Relaxed structures: I41/amd Sn(101) on P42/nmc Nb4O5(201)

4 cells of Sn(101) on 1 of Nb4O5(201), with [10-1] along [010]; the film is strained by +0.0% and −0.1% in the plane and +0.2% along its normal. The learned potential PET-MAD placed the film on the substrate, for up to three pairs of terminations. DFT then relaxed up to 6 Å on each side of the interface, with the rest of the substrate held and the rest of the film rigid, and the same atoms of each slab alone.

The interface (Nb40O50Sn40), relaxed in r2SCAN+rVV10:
130
Lattice="6.6448 0 0 0 11.6755 0 0 0 40.32" pbc="T T F"
O 1.606 9.018 7.033
O 5.045 9.019 7.028
O 1.429 3.357 7.336
O 5.224 3.361 7.33
O 0.006 5.986 7.328
Nb 3.33 8.091 7.553
Nb 1.879 5.275 7.84
Nb 4.776 5.273 7.836
Nb 0.006 1.928 7.942
Nb 3.329 2.694 8.037
Nb 0.003 8.097 8.212
Nb 1.324 10.725 8.155
Nb 5.332 10.726 8.159
O 1.911 1.095 8.33
O 4.744 1.099 8.329
O 3.326 9.9 8.672
O 1.922 7.257 8.804
O 4.728 7.253 8.805
O 0.005 2.191 9.829
O 1.437 4.956 9.757
O 5.213 4.957 9.761
O 1.44 11.069 10.208
O 5.212 11.07 10.211
Nb 3.326 4.082 10.259
Nb 2.015 1.336 10.537
Nb 4.637 1.334 10.538
Nb 0.002 9.582 10.5
Nb 1.361 6.843 10.764
Nb 5.29 6.841 10.766
Nb 3.325 10.254 10.822
Nb 0.003 4.108 11.059
O 1.889 8.799 11.132
O 4.755 8.797 11.133
O 3.323 6.018 11.335
O 1.887 3.228 11.51
O 4.765 3.227 11.508
O 1.418 0.972 12.495
O 5.227 0.972 12.495
O 0 9.867 12.695
O 1.418 7.087 12.895
O 5.227 7.087 12.895
Nb 3.322 0.129 13.006
Nb 0 5.612 13.251
Nb 1.964 9.058 13.255
Nb 4.681 9.058 13.255
Nb 1.358 2.866 13.501
Nb 5.287 2.866 13.501
Nb 3.322 6.311 13.504
Nb 0 0.119 13.75
O 1.905 4.836 13.861
O 4.74 4.836 13.861
O 3.322 2.056 14.061
O 1.905 10.951 14.261
O 4.74 10.951 14.261
O 1.431 8.709 15.235
O 5.213 8.709 15.236
O 0 5.91 15.438
O 1.425 3.126 15.624
O 5.218 3.126 15.624
Nb 3.32 7.837 15.693
Nb 0 1.674 15.97
Nb 1.962 5.085 16
Nb 4.681 5.087 15.995
Nb 3.321 2.356 16.245
Nb 1.32 10.606 16.235
Nb 5.325 10.606 16.233
Nb 0 7.85 16.484
O 1.897 0.882 16.634
O 4.744 0.881 16.627
O 3.322 9.741 16.927
O 1.919 6.98 16.952
O 4.728 6.986 16.955
O 1.39 4.731 17.997
O 5.247 4.735 17.979
O 0.007 2.157 18.085
O 1.423 10.834 18.398
O 5.227 10.845 18.4
Nb 3.327 3.858 18.495
Nb 4.718 1.198 18.734
Nb 6.641 9.319 18.734
Nb 1.939 1.178 18.753
Nb 1.354 6.676 18.883
Nb 5.268 6.679 18.885
Nb 3.328 10.006 18.856
Nb 6.631 3.884 19.277
O 1.905 8.551 19.256
O 4.728 8.57 19.282
O 3.333 5.862 19.5
O 1.855 3.008 19.726
O 4.803 3.007 19.721
Sn 0.01 0.408 21.233
Sn 3.404 0.275 21.275
Sn 0.063 6.011 21.44
Sn 3.576 6.078 21.689
Sn 2.926 3.132 22.025
Sn 2.949 9.041 21.983
Sn 0.015 9.217 22.076
Sn 6.633 3.157 22.335
Sn 1.196 0.28 24.148
Sn 1.217 6.122 24.259
Sn 4.733 9.112 24.344
Sn 4.646 3.218 24.484
Sn 1.625 9.056 24.911
Sn 1.637 3.211 24.991
Sn 4.978 6.177 25.038
Sn 5.005 0.325 25.098
Sn 2.786 0.324 27.119
Sn 6.108 3.243 27.119
Sn 2.786 6.162 27.119
Sn 6.108 9.081 27.119
Sn 6.489 0.324 27.82
Sn 3.167 3.243 27.82
Sn 6.489 6.162 27.82
Sn 3.167 9.081 27.82
Sn 4.292 0.325 29.958
Sn 0.969 3.244 29.958
Sn 4.292 6.162 29.958
Sn 0.969 9.081 29.958
Sn 1.335 0.327 30.608
Sn 4.658 3.245 30.608
Sn 1.335 6.164 30.608
Sn 4.658 9.083 30.608
Sn 5.727 0.328 32.683
Sn 2.405 3.247 32.683
Sn 5.727 6.166 32.683
Sn 2.405 9.085 32.683
Sn 2.822 0.328 33.274
Sn 6.144 3.247 33.274
Sn 2.822 6.166 33.274
Sn 6.144 9.085 33.274

The strained slab of I41/amd Sn(101) alone (Sn40), relaxed in r2SCAN+rVV10:
40
Lattice="6.6448 0 0 0 11.6755 0 0 0 25.6" pbc="T T F"
Sn 6.221 0.375 7.19
Sn 2.898 3.294 7.191
Sn 6.221 6.213 7.189
Sn 2.898 9.132 7.19
Sn 3.297 0.376 7.502
Sn 6.619 3.293 7.501
Sn 3.297 6.213 7.502
Sn 6.619 9.131 7.501
Sn 1.293 0.375 9.713
Sn 4.616 3.294 9.713
Sn 1.293 6.213 9.712
Sn 4.615 9.132 9.713
Sn 4.921 0.375 10.204
Sn 1.598 3.294 10.204
Sn 4.921 6.213 10.204
Sn 1.598 9.131 10.204
Sn 2.806 0.376 12.421
Sn 6.128 3.295 12.421
Sn 2.806 6.214 12.421
Sn 6.128 9.133 12.421
Sn 6.51 0.376 13.121
Sn 3.187 3.295 13.121
Sn 6.51 6.214 13.121
Sn 3.187 9.133 13.121
Sn 4.312 0.377 15.259
Sn 0.99 3.296 15.259
Sn 4.312 6.214 15.259
Sn 0.99 9.133 15.259
Sn 1.356 0.378 15.909
Sn 4.678 3.297 15.909
Sn 1.356 6.216 15.909
Sn 4.678 9.135 15.909
Sn 5.747 0.38 17.984
Sn 2.425 3.299 17.984
Sn 5.747 6.218 17.984
Sn 2.425 9.137 17.984
Sn 2.842 0.38 18.575
Sn 6.165 3.299 18.575
Sn 2.842 6.218 18.575
Sn 6.165 9.137 18.575
